Relaxed crystal structures

Co2TaTe2 (Pnma), relaxed in r2SCAN+rVV10:
{"group": "Pnma", "cell": {"a": 18.21, "b": 6.601, "c": 6.58}, "sites": [["Co", "8d", 0.1844, 0.0345, 0.0409], ["Co", "8d", 0.1845, 0.0355, 0.6552], ["Ta", "4c", 0.2342, 0.25, 0.3477], ["Ta", "4c", 0.2775, 0.25, 0.8484], ["Te", "4c", 0.0893, 0.25, 0.8491], ["Te", "4c", 0.3887, 0.25, 0.346], ["Te", "8d", 0.0978, 0.006, 0.3482]]}

Ir2VTe2 (Pnma), relaxed in r2SCAN+rVV10:
{"group": "Pnma", "cell": {"a": 18.18, "b": 6.636, "c": 6.795}, "sites": [["Ir", "8d", 0.1812, 0.0392, 0.0572], ["Ir", "8d", 0.1814, 0.0401, 0.6587], ["V", "4c", 0.2397, 0.25, 0.3585], ["V", "4c", 0.2845, 0.25, 0.8593], ["Te", "4c", 0.0788, 0.25, 0.8587], ["Te", "4c", 0.3908, 0.25, 0.3557], ["Te", "8d", 0.0941, 0.0018, 0.3582]]}

Co2VTe2 (Pnma), relaxed in r2SCAN+rVV10:
{"group": "Pnma", "cell": {"a": 17.784, "b": 6.445, "c": 6.508}, "sites": [["Co", "8d", 0.1872, 0.0315, 0.044], ["Co", "8d", 0.1872, 0.033, 0.6605], ["V", "4c", 0.2339, 0.25, 0.3517], ["V", "4c", 0.2763, 0.25, 0.8527], ["Te", "4c", 0.0903, 0.25, 0.8535], ["Te", "4c", 0.3877, 0.25, 0.35], ["Te", "8d", 0.1015, 0.004, 0.3525]]}

Rh2VTe2 (Pnma), relaxed in r2SCAN+rVV10:
{"group": "Pnma", "cell": {"a": 17.902, "b": 6.57, "c": 6.864}, "sites": [["Rh", "8d", 0.1796, 0.0356, 0.0523], ["Rh", "8d", 0.1804, 0.0369, 0.6606], ["V", "4c", 0.2371, 0.25, 0.3571], ["V", "4c", 0.2819, 0.25, 0.8593], ["Te", "4c", 0.0792, 0.25, 0.8566], ["Te", "4c", 0.3929, 0.25, 0.3533], ["Te", "8d", 0.0957, 0.0029, 0.357]]}

Co2NbTe2 (Pnma), relaxed in r2SCAN+rVV10:
{"group": "Pnma", "cell": {"a": 18.112, "b": 6.654, "c": 6.612}, "sites": [["Co", "8d", 0.1841, 0.0335, 0.0392], ["Co", "8d", 0.1842, 0.0347, 0.6552], ["Nb", "4c", 0.2331, 0.25, 0.3469], ["Nb", "4c", 0.2779, 0.25, 0.8476], ["Te", "4c", 0.0895, 0.25, 0.8483], ["Te", "4c", 0.3884, 0.25, 0.3452], ["Te", "8d", 0.0975, 0.0065, 0.3473]]}

Co2TaTe2 (Pbam), relaxed in r2SCAN+rVV10:
{"group": "Pbam", "cell": {"a": 18.099, "b": 6.712, "c": 3.227}, "sites": [["Co", "4g", 0.1836, 0.0435, 0], ["Co", "4g", 0.1836, 0.6547, 0], ["Ta", "4h", 0.2303, 0.349, 0.5], ["Te", "4h", 0.0998, 0.8491, 0.5], ["Te", "4g", 0.0977, 0.3493, 0]]}

Ir2VTe2 (Pbam), relaxed in r2SCAN+rVV10:
{"group": "Pbam", "cell": {"a": 18.59, "b": 6.984, "c": 3.091}, "sites": [["Ir", "4g", 0.1801, 0.0521, 0], ["Ir", "4g", 0.1806, 0.6629, 0], ["V", "4h", 0.2267, 0.358, 0.5], ["Te", "4h", 0.0867, 0.8565, 0.5], ["Te", "4g", 0.0965, 0.3581, 0]]}

TaIr2Te2 (Pbam), relaxed in r2SCAN+rVV10:
{"group": "Pbam", "cell": {"a": 17.937, "b": 6.883, "c": 3.488}, "sites": [["Ir", "4g", 0.1792, 0.0413, 0], ["Ir", "4g", 0.1797, 0.654, 0], ["Ta", "4h", 0.2282, 0.3483, 0.5], ["Te", "4h", 0.0903, 0.8469, 0.5], ["Te", "4g", 0.0928, 0.3479, 0]]}

Rh2VTe2 (Pbam), relaxed in r2SCAN+rVV10:
{"group": "Pbam", "cell": {"a": 18.288, "b": 7.112, "c": 3.083}, "sites": [["Rh", "4g", 0.1784, 0.0461, 0], ["Rh", "4g", 0.1794, 0.6635, 0], ["V", "4h", 0.2281, 0.3553, 0.5], ["Te", "4h", 0.0883, 0.8534, 0.5], ["Te", "4g", 0.0989, 0.3558, 0]]}
